Relaxed surfaces of Sb4Se3 (R-3m)

Miller indices refer to the conventional cell with roughly a = 4.2 Å, c = 85.4 Å. A slab's termination, or an adsorbate's site, needn't be the most stable one. Unless it was free, the lattice is the bulk crystal's, which may come from another functional.

A (0 1 -1 14) slab (32 Sb and 24 Se atoms), relaxed in r2SCAN+D4 with the first 28 atoms held:
56
Lattice="4.1186 0 0 0 32.0178 0 0 0 24.156" pbc="T T F"
Se 2.059 8.081 10.187
Se 0 28.887 10.323
Sb 0 6.166 10.413
Sb 2.059 12.988 10.39
Sb 0 1.805 10.543
Se 2.059 4.007 10.491
Sb 2.059 17.794 10.531
Sb 0 11.01 10.578
Se 0 24.798 10.618
Sb 2.059 27 10.566
Sb 0 15.817 10.719
Sb 2.059 22.639 10.696
Se 2.059 31.935 10.786
Se 0 20.724 10.922
Se 0 6.226 13.234
Sb 0 11.134 13.437
Se 2.059 27.033 13.37
Se 0 2.152 13.538
Sb 2.059 4.312 13.46
Sb 2.059 9.156 13.625
Sb 0 15.94 13.578
Sb 0 25.145 13.613
Sb 2.059 31.968 13.59
Sb 0 20.784 13.743
Se 2.059 22.944 13.665
Sb 2.059 13.962 13.766
Se 0 30.081 13.833
Se 2.059 18.869 13.969
Se 0 10.031 7.444
Sb 2.059 8.293 7.521
Sb 2.059 13.343 7.53
Se 2.059 30.755 7.5
Sb 0 29.074 7.635
Sb 2.059 3.787 7.674
Se 0 5.815 7.677
Sb 0 15.284 7.656
Sb 2.059 18.204 7.745
Se 2.059 26.626 7.711
Se 0 1.817 7.911
Sb 0 24.708 7.861
Sb 0 20.174 7.963
Se 2.059 22.69 8.051
Se 2.059 4.261 16.105
Sb 0 6.776 16.193
Se 0 25.133 16.245
Sb 0 2.242 16.295
Se 2.059 0.324 16.445
Sb 2.059 8.746 16.411
Sb 0 11.666 16.5
Se 0 21.135 16.479
Sb 2.059 23.163 16.482
Sb 0 29.894 16.521
Sb 2.059 13.608 16.626
Sb 2.059 18.658 16.635
Se 0 16.92 16.712
Se 2.059 28.213 16.656
